Relaxed point defects in AlGa3Ir4 (Im-3m)

Each is one defect in a periodic cell, named by the atoms that it adds and removes. Nearby atoms may have rearranged, and its site needn't be the most stable one. Unless it was free, the lattice is the bulk crystal's, which may come from another functional.

One Ir vacancy (Al8Ga24Ir31), relaxed in r2SCAN:
63
Lattice="6.0347 6.0347 -6.0347 6.0347 6.0347 6.0347 6.0347 -6.0347 6.0347" pbc="T T T"
Ga 6.127 6.127 -3.115
Al 3.02 3.02 -3.006
Ga 6.032 3.027 -3.014
Ir 7.543 1.509 -1.509
Ir 4.526 4.526 -1.509
Ir 7.543 4.523 -1.506
Ir 7.546 7.546 -1.485
Ga 6.025 3.02 -0.004
Ga 9.061 3.021 -0.003
Al 6.032 6.032 -0.011
Ga 9.055 6.031 -0.009
Ga 9.054 9.054 -0.003
Al 0.059 0.059 0.059
Ga 2.92 0.092 0.092
Ga 2.925 2.925 0.098
Ir 7.543 -1.509 1.509
Ir 4.55 1.512 1.512
Ir 7.543 1.509 1.509
Ir 10.537 1.506 1.506
Ir 4.533 4.533 1.507
Ir 7.544 4.526 1.508
Ir 10.558 4.529 1.509
Ir 7.543 7.543 1.509
Ir 10.561 7.543 1.509
Ir 10.553 10.553 1.51
Ga 2.925 0.098 2.925
Ga 12.167 2.925 2.925
Al 3.02 -3.006 3.02
Ga 6.032 -3.014 3.027
Ga 6.025 -0.004 3.02
Ga 9.061 -0.003 3.021
Al 2.958 2.958 2.958
Ga 6.031 3.019 3.019
Al 9.063 3.02 3.02
Ga 6.033 6.033 3.021
Ga 9.056 6.032 3.027
Ga 12.066 6.025 3.02
Ir 4.526 -1.509 4.526
Ir 7.543 -1.506 4.523
Ir 4.533 1.507 4.533
Ir 7.544 1.508 4.526
Ir 10.558 1.509 4.529
Ir 4.526 4.526 4.526
Ir 7.545 4.519 4.519
Ir 10.561 4.526 4.526
Ir 13.577 4.533 4.533
Ir 7.54 7.54 4.502
Ir 10.564 7.543 4.523
Al 6.032 -0.011 6.032
Ga 9.055 -0.009 6.031
Ga 6.033 3.021 6.033
Ga 9.056 3.027 6.032
Ga 12.066 3.02 6.025
Al 12.059 6.032 6.032
Ga 15.09 6.033 6.033
Ga 6.127 -3.115 6.127
Ir 7.546 -1.485 7.546
Ir 7.543 1.509 7.543
Ir 10.561 1.509 7.543
Ir 7.54 4.502 7.54
Ir 10.564 4.523 7.543
Ga 9.054 -0.003 9.054
Ir 10.553 1.51 10.553
